Relaxed point defects in Ho5Tm3Ir2In2 (F-43m)

Each is one defect in a periodic cell, named by the atoms that it adds and removes. Nearby atoms may have rearranged, and its site needn't be the most stable one. Unless it was free, the lattice is the bulk crystal's, which may come from another functional.

One Ho vacancy (Ho19In8Ir8Tm12), relaxed in r2SCAN:
47
Lattice="6.7434 0 6.7434 0 -6.7434 -6.7434 26.9735 0 0" pbc="T T T"
Ho 14.796 -5.434 -5.383
In 4.563 -4.43 -4.397
Tm 20.255 -6.718 -4.198
Ho 23.625 -5.958 -3.428
Ho 26.212 -3.38 -3.361
Ho 10.1 -5.911 -3.301
Ho 7.576 -3.387 -3.301
Tm 27.086 -6.631 -2.964
In 15.717 -4.513 -2.231
In 2.329 -4.414 -2.206
In 4.546 -2.197 -2.08
Ir 21.707 -5.267 -1.498
Ho 5.424 -5.471 -1.353
Ir 12.025 -1.462 -1.432
Ho 18.91 -5.395 -1.35
Ir 8.264 -5.223 -1.289
Ho 23.583 -3.39 -0.798
Ho 10.166 -3.32 -0.714
Tm 29.462 -6.728 -0.071
Tm 26.989 -4.255 -0.071
Tm 24.449 -6.738 -0.05
Tm 20.235 -2.525 -0.05
Tm 10.521 -6.596 0.144
Tm 13.486 -4.12 0.073
Tm 6.891 -2.965 0.144
Tm 9.366 -0.001 0.073
Ho 30.347 -3.37 0.832
Ho 16.887 -3.344 0.758
Ho 25.616 -1.357 1.238
Ho 12.196 -1.291 1.438
Ir 32.354 -5.268 1.472
Ir 18.73 -5.247 1.468
Ir 14.983 -1.5 1.468
Ir 28.449 -1.363 1.472
In 24.733 -4.494 2.22
In 22.479 -2.241 2.22
In 9.057 -2.18 2.346
Tm 6.68 -0.063 2.405
Ho 27.759 -3.349 3.315
Ho 19.465 -3.359 3.38
Ho 16.871 -0.765 3.38
Ho 30.336 -0.762 3.383
In 24.768 -2.205 4.443
Tm 13.467 -0.019 4.425
Ir 32.23 -1.487 5.225
Ho 8.016 -1.32 5.391
Ho 21.579 -1.32 5.394

One Tm vacancy (Ho20In8Ir8Tm11, net moment 0.5 μB), relaxed in r2SCAN:
47
Lattice="6.7434 0 6.7434 0 -6.7434 -6.7434 26.9735 0 0" pbc="T T T"
Ho 14.813 -5.399 -5.389
Ir 11.995 -5.273 -5.258
In 4.516 -4.517 -4.507
Tm 6.769 -6.742 -4.165
Tm 20.212 -6.74 -4.191
Ho 23.595 -5.949 -3.396
Ho 26.253 -3.381 -3.363
Ho 10.144 -5.982 -3.323
Ho 20.993 -3.398 -3.346
Tm 26.99 -6.739 -2.624
In 2.266 -4.484 -2.26
In 15.725 -4.506 -2.238
In 4.516 -2.236 -2.226
Ir 21.721 -5.289 -1.454
Ir 8.107 -5.199 -1.544
Ir 11.995 -1.486 -1.47
Ho 5.36 -5.419 -1.325
Ho 18.894 -5.419 -1.324
Ho 14.813 -1.354 -1.344
Ho 10.144 -3.421 -0.761
Ho 23.595 -3.347 -0.794
Tm 24.394 -6.726 -0.018
Tm 29.437 -6.719 -0.024
Tm 13.466 -4.248 0.012
Tm 26.99 -4.119 -0.005
Tm 6.769 -2.579 -0.002
Tm 20.212 -2.552 -0.004
Tm 9.31 -0.022 0.022
Ho 16.853 -3.375 0.774
Ho 30.372 -3.335 0.769
Ho 8.156 -5.463 1.267
Ho 12.165 -1.346 1.346
Ho 25.579 -1.303 1.303
Ir 14.986 -1.448 1.448
Ir 32.292 -5.239 1.482
Ir 28.327 -1.541 1.541
In 24.728 -4.493 2.242
In 22.474 -2.233 2.233
In 9.008 -2.265 2.265
Ho 14.268 -3.341 3.341
Ho 30.372 -0.769 3.335
Ho 19.462 -3.368 3.368
Ho 16.853 -0.774 3.375
Tm 13.466 -0.012 4.248
In 24.728 -2.242 4.493
Ir 32.292 -1.482 5.239
Ho 8.156 -1.267 5.463

One Ir vacancy (Ho20In8Ir7Tm12), relaxed in r2SCAN:
47
Lattice="6.7434 0 6.7434 0 -6.7434 -6.7434 26.9735 0 0" pbc="T T T"
Tm 9.214 -6.692 -6.661
Ho 1.354 -5.39 -5.382
Ir 12.035 -5.299 -5.297
In 17.982 -4.51 -4.494
Tm 20.305 -6.668 -4.288
Ho 23.619 -5.954 -3.362
Ho 10.119 -5.913 -3.36
Ho 7.574 -3.367 -3.36
Ho 26.183 -3.371 -3.368
Tm 13.494 -6.736 -2.565
Tm 26.981 -6.736 -2.554
In 2.261 -4.483 -2.246
In 15.726 -4.504 -2.235
In 17.975 -2.255 -2.234
Ir 21.649 -5.324 -1.499
Ir 8.234 -5.252 -1.412
Ho 5.413 -5.387 -1.329
Ho 18.881 -5.402 -1.345
Ho 1.356 -1.331 -1.329
Ho 14.829 -1.349 -1.345
Ho 10.104 -3.383 -0.821
Ho 23.601 -3.372 -0.799
Tm 10.923 -6.727 0.005
Tm 29.564 -6.74 -0.022
Tm 26.976 -4.153 -0.022
Tm 6.759 -2.563 0.005
Tm 20.228 -2.558 0.006
Tm 17.672 -0.002 0.006
Tm 13.538 -4.272 0.083
Ho 16.874 -3.356 0.82
Ho 30.344 -3.373 0.798
Ho 21.564 -5.409 1.323
Ho 25.646 -1.328 1.342
Ir 14.931 -1.451 1.446
Ho 12.142 -1.345 1.359
Ir 32.261 -5.269 1.468
Ir 28.448 -1.456 1.468
In 11.257 -4.477 2.248
In 9.01 -2.229 2.248
In 22.464 -2.248 2.25
Tm 6.729 -0.015 2.608
Ho 19.409 -3.394 3.345
Ho 16.836 -0.821 3.345
Ho 27.763 -3.355 3.381
Ho 30.346 -0.79 3.375
In 11.263 -2.224 4.498
Ir 32.256 -1.46 5.281

One In vacancy (Ho20In7Ir8Tm12), relaxed in r2SCAN:
47
Lattice="6.7434 0 6.7434 0 -6.7434 -6.7434 26.9735 0 0" pbc="T T T"
Tm 17.683 -6.738 -6.733
Ho 1.329 -5.414 -5.397
Ir 12.04 -5.298 -5.226
In 4.486 -4.493 -4.486
In 17.992 -4.492 -4.492
Tm 20.245 -6.728 -4.158
Ho 23.608 -5.952 -3.374
Ho 10.09 -5.907 -3.388
Ho 7.579 -3.397 -3.388
Ho 12.705 -3.369 -3.36
Tm 13.491 -6.739 -2.593
In 2.263 -4.48 -2.276
In 15.732 -4.498 -2.218
In 17.988 -2.242 -2.236
Ir 21.691 -5.282 -1.474
Ir 12.022 -1.465 -1.458
Ir 25.497 -1.477 -1.476
Ho 5.413 -5.45 -1.368
Ir 8.218 -5.269 -1.447
Ho 18.888 -5.406 -1.302
Ho 14.824 -1.342 -1.302
Ho 10.117 -3.37 -0.776
Ho 23.594 -3.379 -0.791
Tm 29.531 -6.727 -0.021
Tm 13.46 -4.216 0.016
Tm 26.99 -4.186 -0.021
Tm 6.737 -2.589 -0.012
Tm 20.235 -2.547 0.011
Tm 9.271 -0.027 0.016
Ho 16.853 -3.377 0.807
Ho 30.332 -3.385 0.818
Ho 21.585 -5.389 1.338
Ho 12.138 -1.349 1.309
Ho 25.646 -1.328 1.33
Ir 32.249 -5.252 1.426
Ir 28.465 -1.468 1.426
Ir 14.932 -1.447 1.517
In 8.994 -2.257 2.257
In 22.481 -2.238 2.251
Tm 6.719 -0.024 2.504
Ho 27.765 -3.366 3.37
Ho 32.928 -3.378 3.357
Ho 16.862 -0.782 3.383
Ho 30.339 -0.789 3.357
Tm 26.971 -0.002 4.199
Ho 8.036 -1.33 5.376
Tm 10.898 -0.007 6.731
